Relaxed surfaces of Fe15Rh8B6 (Fm-3m)

Miller indices refer to the conventional cell with roughly a = 11.1 Å. A slab's termination, or an adsorbate's site, needn't be the most stable one. Unless it was free, the lattice is the bulk crystal's, which may come from another functional.

A (111) slab (12 B, 30 Fe and 16 Rh atoms, net moment 94.6 μB), relaxed in r2SCAN:
58
Lattice="7.7821 0 0 -3.891 6.7395 0 0 0 25.4945" pbc="T T F"
Rh -1.923 3.383 7.24
Rh 1.923 3.383 7.24
Rh 0 6.713 7.24
Fe 1.254 0.724 7.525
Fe 6.528 0.724 7.525
Fe 3.891 5.292 7.525
B 0 2.538 7.667
B -1.693 5.471 7.667
B 1.693 5.471 7.667
Fe 3.891 2.246 8.064
Rh 0 4.493 8.669
Fe 0 0 9.641
Fe -1.311 2.294 9.554
Fe 1.311 2.294 9.554
Fe -2.56 4.457 9.554
Fe 2.56 4.457 9.554
Fe -1.249 6.728 9.554
Fe 1.249 6.728 9.554
Rh 3.891 2.246 10.472
Fe 0 4.493 11.119
B 2.188 1.263 11.361
B 5.594 1.263 11.361
B 3.891 4.213 11.361
Fe 0 1.532 11.703
Fe -2.564 5.973 11.703
Fe 2.564 5.973 11.703
Rh 3.891 0.033 11.977
Rh 1.974 3.353 11.977
Rh 5.808 3.353 11.977
Rh 1.974 1.14 13.518
Rh 5.808 1.14 13.518
Rh 3.891 4.46 13.518
Fe 0 2.961 13.792
Fe -1.327 5.259 13.792
Fe 1.327 5.259 13.792
B 3.891 0.28 14.133
B 2.188 3.23 14.133
B 5.594 3.23 14.133
Fe 0 0 14.375
Rh 3.891 2.246 15.023
Fe 2.56 0.036 15.94
Fe 5.222 0.036 15.94
Fe 1.311 2.199 15.94
Fe 6.471 2.199 15.94
Fe 0 4.493 15.853
Fe 2.642 4.505 15.94
Fe 5.14 4.505 15.94
Rh 0 0 16.825
Fe 3.891 2.246 17.431
B 0 1.955 17.827
B -2.198 5.762 17.827
B 2.198 5.762 17.827
Fe -1.254 3.769 17.969
Fe 1.254 3.769 17.969
Fe 0 5.941 17.969
Rh 1.923 1.11 18.255
Rh 5.86 1.11 18.255
Rh 3.891 4.519 18.255

A (100) slab (12 B, 30 Fe and 16 Rh atoms, net moment 95.5 μB), relaxed in r2SCAN with the first 20 atoms held:
58
Lattice="7.7821 0 0 0 7.7821 0 0 0 24.9935" pbc="T T F"
Rh 3.891 1.988 11.267
Rh 1.988 3.891 11.267
Rh 5.794 3.891 11.267
Rh 3.891 5.794 11.267
Fe 1.313 1.313 11.778
Fe 6.469 1.313 11.778
Fe 1.313 6.469 11.778
Fe 6.469 6.469 11.778
B 3.891 3.891 12.321
Fe 3.891 0 12.673
Fe 0 3.891 12.673
B 0 0 13.025
Fe 2.578 2.578 13.568
Fe 5.204 2.578 13.568
Fe 2.578 5.204 13.568
Fe 5.204 5.204 13.568
Rh 1.903 0 14.079
Rh 5.879 0 14.079
Rh 0 1.903 14.079
Rh 0 5.879 14.079
Fe 3.891 0 7.371
Fe 0 3.891 7.371
B 3.891 3.891 7.706
Fe 1.266 1.266 8.022
Fe 6.516 1.266 8.022
Fe 1.266 6.516 8.022
Fe 6.516 6.516 8.022
Rh 3.891 2.007 8.564
Rh 2.007 3.891 8.564
Rh 5.775 3.891 8.564
Rh 3.891 5.775 8.564
Fe 0 0 9.942
Fe 2.599 0 9.902
Fe 5.183 0 9.902
B 2.189 2.189 9.894
B 5.593 2.189 9.894
Fe 0 2.599 9.902
Fe 0 5.183 9.902
B 2.189 5.593 9.894
B 5.593 5.593 9.894
Fe 3.891 3.891 15.216
Fe 3.891 1.251 15.367
Fe 1.251 3.891 15.367
Fe 6.531 3.891 15.367
Fe 3.891 6.531 15.367
B 1.632 1.632 15.48
B 6.15 1.632 15.48
B 1.632 6.15 15.48
B 6.15 6.15 15.48
Rh 2.01 0 16.808
Rh 5.772 0 16.808
Rh 0 2.01 16.808
Rh 0 5.772 16.808
Fe 2.666 2.666 17.057
Fe 5.116 2.666 17.057
Fe 2.666 5.116 17.057
Fe 5.116 5.116 17.057
B 0 0 17.227

A (110) slab (18 B, 45 Fe and 24 Rh atoms, net moment 142 μB), relaxed in r2SCAN with the first 29 atoms held:
87
Lattice="7.7821 0 0 0 11.0055 0 0 0 24.7478" pbc="T T F"
Fe 1.313 1.857 11.109
Fe 6.469 1.857 11.109
Fe 3.891 5.503 11.061
Fe 1.313 9.149 11.109
Fe 6.469 9.149 11.109
B 1.697 5.503 11.492
B 6.086 5.503 11.492
Rh 0 4.157 11.698
Rh 0 6.848 11.698
Rh 3.891 1.345 11.784
Rh 3.891 9.66 11.784
B 2.194 0 11.99
B 5.588 0 11.99
Fe 0 0 12.421
Fe 2.578 3.646 12.374
Fe 5.204 3.646 12.374
Fe 2.578 7.359 12.374
Fe 5.204 7.359 12.374
Rh 1.988 1.345 13.687
Rh 5.794 1.345 13.687
B 3.891 2.399 13.687
Fe 0 2.751 13.687
Fe 1.265 5.503 13.687
Fe 3.891 5.503 13.687
Fe 6.517 5.503 13.687
Fe 0 8.254 13.687
B 3.891 8.606 13.687
Rh 1.988 9.66 13.687
Rh 5.794 9.66 13.687
Fe 0 0 7.432
Fe 2.597 3.635 7.356
Fe 5.185 3.635 7.356
Fe 2.597 7.37 7.356
Fe 5.185 7.37 7.356
B 2.213 0 7.697
B 5.569 0 7.697
Rh 3.891 1.34 7.718
Rh 3.891 9.665 7.718
Rh 0 4.114 7.903
Rh 0 6.892 7.903
B 1.638 5.503 8.034
B 6.144 5.503 8.034
Fe 1.349 1.82 8.479
Fe 6.433 1.82 8.479
Fe 3.891 5.503 8.478
Fe 1.349 9.186 8.479
Fe 6.433 9.186 8.479
Fe 3.891 2.692 9.743
B 0 3.126 9.745
B 0 7.879 9.745
Fe 3.891 8.313 9.743
Fe 0 0 9.843
Fe 2.655 0 9.801
Fe 5.127 0 9.801
Rh 1.928 4.153 9.811
Rh 5.854 4.153 9.811
Rh 1.928 6.852 9.811
Rh 5.854 6.852 9.811
Fe 0 0 14.945
Fe 2.598 3.701 15.041
Fe 5.185 3.701 15.041
Fe 2.598 7.304 15.041
Fe 5.185 7.304 15.041
B 2.195 0 15.345
B 5.587 0 15.345
Rh 3.891 1.35 15.592
Rh 0 4.156 15.612
Rh 0 6.849 15.612
Rh 3.891 9.656 15.592
B 1.674 5.503 16.007
B 6.108 5.503 16.007
Fe 1.302 1.811 16.322
Fe 6.48 1.811 16.322
Fe 1.302 9.194 16.322
Fe 6.48 9.194 16.322
Fe 3.891 5.503 16.542
Fe 3.891 2.94 17.362
B 0 3.028 17.445
B 0 7.978 17.445
Fe 3.891 8.066 17.362
Fe 0 0 17.496
Fe 2.506 0 17.516
Fe 5.276 0 17.516
Rh 1.765 4.123 17.587
Rh 6.017 4.123 17.587
Rh 1.765 6.882 17.587
Rh 6.017 6.882 17.587
